Relaxed crystal structures

Mg2SbN3 (Cmc21), relaxed in r2SCANh:
{"group": "Cmc2_1", "cell": {"a": 10.238, "b": 5.883, "c": 5.336}, "sites": [["Mg", "8b", 0.1703, 0.1622, 0], ["Sb", "4a", 0, 0.3246, 0.4944], ["N", "4a", 0, 0.3479, 0.8749], ["N", "8b", 0.1602, 0.1749, 0.3901]]}
